Relaxed structures: Fm-3m Th(100) on Fm-3m TaN(100)

4 cells of Th(100) on 5 of TaN(100), with [01-1] along [01-3]; the film is strained by −2.3% and −2.3% in the plane and +5.1% along its normal. The learned potential PET-MAD placed the film on the substrate, for up to three pairs of terminations. DFT then relaxed up to 6 Å on each side of the interface, with the rest of the substrate held and the rest of the film rigid, and the same atoms of each slab alone.

The interface (N30Ta30Th20), relaxed in r2SCAN+rVV10:
80
Lattice="3.1032 6.2063 0 -6.2063 3.1032 0 0 0 38.4" pbc="T T F"
N -3.381 3.003 7.1
N -0.277 3.003 7.1
N -3.381 6.106 7.1
N -0.277 6.106 7.1
N 2.826 6.106 7.1
Ta -1.831 1.448 7.461
Ta -4.934 4.551 7.461
Ta -1.831 4.551 7.461
Ta 1.272 4.551 7.461
Ta -1.831 7.654 7.461
Ta -3.341 3.025 9.387
Ta -0.238 3.025 9.387
Ta -3.341 6.128 9.387
Ta -0.238 6.128 9.387
Ta 2.865 6.128 9.387
N -1.789 1.476 9.638
N -4.892 4.58 9.638
N -1.789 4.58 9.638
N 1.314 4.58 9.638
N -1.789 7.683 9.638
N -3.404 3.011 11.642
N -0.301 3.011 11.642
N -3.404 6.114 11.642
N -0.301 6.114 11.642
N 2.802 6.114 11.642
Ta -1.844 1.462 11.853
Ta -4.947 4.565 11.853
Ta -1.844 4.565 11.853
Ta 1.259 4.565 11.853
Ta -1.844 7.668 11.853
Ta 0.024 0.074 13.84
Ta -3.066 3.164 13.838
Ta 0.028 3.187 13.836
Ta -3.067 6.283 13.837
Ta 0.029 6.279 13.849
N -4.638 4.724 14.109
N -1.54 1.619 14.197
N -1.546 4.72 14.193
N 1.562 4.719 14.195
N -1.546 7.826 14.198
N -0.061 0.049 16.087
N -3.184 3.142 16.089
N -0.029 3.128 16.086
N -3.16 6.207 16.1
N -0.053 6.236 16.107
Ta -4.739 4.662 16.311
Ta -1.626 1.595 16.415
Ta -1.608 4.66 16.41
Ta 1.506 4.682 16.414
Ta -1.626 7.778 16.417
Ta -3.057 3.094 18.388
Ta -0.124 3.172 18.384
N -4.688 4.689 18.422
Ta 3.037 6.139 18.388
Ta -0.035 6.228 18.425
Ta -3.107 6.318 18.388
N -1.53 1.521 18.718
N 1.46 4.632 18.733
N -1.642 4.743 18.725
N -1.524 7.832 18.732
Th -1.022 1.419 21.129
Th 1.367 4.117 21.14
Th -2.159 4.82 21.14
Th -1.426 8.33 21.143
Th -1.594 3.11 23.944
Th -4.695 4.665 23.914
Th -0.038 6.216 23.927
Th -3.137 7.763 23.947
Th -0.812 0.784 26.398
Th -3.916 2.335 26.398
Th 0.739 3.887 26.398
Th -2.364 5.439 26.398
Th -1.59 3.114 29.001
Th -4.694 4.665 29.001
Th -0.039 6.217 29.001
Th -3.142 7.769 29.001
Th -0.828 0.789 31.439
Th -3.931 2.34 31.439
Th 0.724 3.892 31.439
Th -2.379 5.443 31.439

The strained slab of Fm-3m Th(100) alone (Th20), relaxed in r2SCAN+rVV10:
20
Lattice="3.1032 6.2063 0 -6.2063 3.1032 0 0 0 24" pbc="T T F"
Th -1.008 0.665 6.983
Th -4.097 2.229 6.986
Th 0.554 3.768 6.985
Th -2.543 5.336 6.993
Th -1.768 3.006 9.436
Th -4.873 4.566 9.438
Th -0.208 6.11 9.443
Th -3.312 7.665 9.436
Th -0.987 0.676 11.982
Th -4.09 2.228 11.982
Th 0.564 3.779 11.982
Th -2.539 5.331 11.982
Th -1.765 3.006 14.585
Th -4.868 4.558 14.585
Th -0.214 6.109 14.585
Th -3.317 7.661 14.585
Th -1.003 0.681 17.023
Th -4.106 2.233 17.023
Th 0.549 3.784 17.023
Th -2.554 5.336 17.023
